Relaxed structures: Im-3m Nb(110) on Fd-3m C(100)

10 cells of Nb(110) on 12 of C(100), with [1-1-1] along [01-3]; the film is strained by +0.7% and −1.6% in the plane and +1.0% along its normal. The learned potential PET-MAD placed the film on the substrate, for up to three pairs of terminations. DFT then relaxed up to 6 Å on each side of the interface, with the rest of the substrate held and the rest of the film rigid, and the same atoms of each slab alone.

The strained slab of Im-3m Nb(110) alone (Nb50), relaxed in r2SCAN+rVV10:
50
Lattice="2.5165 5.0329 0 -12.5823 5.0329 0 0 0 22.4" pbc="T T F"
Nb -0.868 2.084 6.597
Nb -6.153 3.595 6.595
Nb -2.883 4.098 6.598
Nb 0.39 4.603 6.598
Nb -11.435 5.105 6.595
Nb -8.164 5.608 6.594
Nb -4.893 6.112 6.599
Nb -1.625 6.617 6.595
Nb -10.178 7.622 6.596
Nb -6.908 8.127 6.594
Nb -2.486 1.835 8.837
Nb 0.785 2.338 8.837
Nb -7.771 3.345 8.836
Nb -4.499 3.848 8.836
Nb -1.229 4.351 8.837
Nb 2.045 4.855 8.837
Nb -9.784 5.358 8.836
Nb -6.513 5.862 8.836
Nb -3.24 6.364 8.838
Nb -8.525 7.875 8.835
Nb -0.837 2.086 11.199
Nb -6.122 3.595 11.199
Nb -2.85 4.099 11.199
Nb 0.421 4.602 11.199
Nb -11.406 5.105 11.199
Nb -8.135 5.609 11.199
Nb -4.863 6.112 11.199
Nb -1.592 6.615 11.199
Nb -10.148 7.622 11.199
Nb -6.877 8.125 11.199
Nb -2.476 1.836 13.564
Nb 0.795 2.339 13.564
Nb -7.761 3.346 13.564
Nb -4.489 3.849 13.564
Nb -1.218 4.352 13.564
Nb 2.053 4.856 13.564
Nb -9.774 5.359 13.564
Nb -6.503 5.862 13.564
Nb -3.231 6.366 13.564
Nb -8.516 7.875 13.564
Nb -0.848 2.088 15.806
Nb -6.133 3.598 15.806
Nb -2.861 4.101 15.806
Nb 0.41 4.604 15.806
Nb -11.417 5.107 15.806
Nb -8.146 5.611 15.806
Nb -4.874 6.114 15.806
Nb -1.603 6.617 15.806
Nb -10.159 7.624 15.806
Nb -6.888 8.127 15.806
